Relaxed structures from a DFT study of gaseous TiF2(NMe2)2; name: bis(dimethylamido)difluorotitanium

They can include metastable forms and fragments. An ion may have rearranged or come apart. Learned potentials proposed many of the starting structures.

The neutral form of TiF2(NMe2)2 (4 C, 2 F, 12 H, 2 N and 1 Ti atoms, singlet), relaxed in ωB97X-D3(BJ):
21
pbc="F F F"
Ti -0.484 1.037 0.491
F -0.521 2.613 -0.363
F -1.342 1.082 2.063
C 2.317 0.819 -0.205
N 1.26 0.463 0.723
C 1.674 -0.38 1.829
H 2.747 -0.08 -0.684
H 3.135 1.357 0.309
H 1.926 1.476 -0.998
H 0.822 -0.582 2.496
H 2.467 0.108 2.426
H 2.066 -1.348 1.466
C -0.821 -1.472 -1.19
N -1.291 -0.243 -0.592
C -2.682 0.071 -0.874
H -0.908 -1.441 -2.293
H -1.405 -2.342 -0.833
H 0.234 -1.636 -0.932
H -2.975 1.019 -0.388
H -2.858 0.193 -1.959
H -3.361 -0.714 -0.493

The cation of TiF2(NMe2)2 (4 C, 2 F, 12 H, 2 N and 1 Ti atoms, charge +1, doublet), relaxed in ωB97X-D3(BJ):
21
pbc="F F F"
Ti -0.667 0.234 1.301
F -1.003 1.89 1.759
F -0.817 -1.131 2.386
C 1.909 1.422 0.229
N 1.254 0.226 0.707
C 2.06 -0.974 0.737
H 2.272 1.258 -0.802
H 2.791 1.636 0.859
H 1.228 2.282 0.254
H 1.478 -1.831 1.099
H 2.927 -0.816 1.404
H 2.454 -1.182 -0.274
C -1.659 -1.527 -0.775
N -1.398 -0.157 -0.344
C -1.823 0.88 -1.279
H -1.12 -1.732 -1.715
H -2.738 -1.664 -0.955
H -1.336 -2.246 -0.009
H -1.617 1.88 -0.873
H -1.29 0.76 -2.237
H -2.905 0.792 -1.47

The anion of TiF2(NMe2)2 (4 C, 2 F, 12 H, 2 N and 1 Ti atoms, charge -1, doublet), relaxed in ωB97X-D3(BJ):
21
pbc="F F F"
Ti -0.859 0.709 0.777
F -1.343 2.495 0.431
F -1.676 -0.007 2.315
C 1.789 0.782 2.16
N 1.11 0.596 0.905
C 2.03 0.524 -0.197
H 2.395 1.719 2.194
H 2.493 -0.053 2.392
H 1.061 0.828 2.989
H 1.482 0.395 -1.145
H 2.745 -0.329 -0.104
H 2.656 1.443 -0.296
C -0.587 -1.676 -1.113
N -1.271 -0.461 -0.763
C -2.458 -0.267 -1.554
H -0.246 -1.685 -2.177
H -1.227 -2.581 -0.986
H 0.304 -1.81 -0.479
H -2.961 0.674 -1.27
H -2.238 -0.202 -2.646
H -3.2 -1.092 -1.435
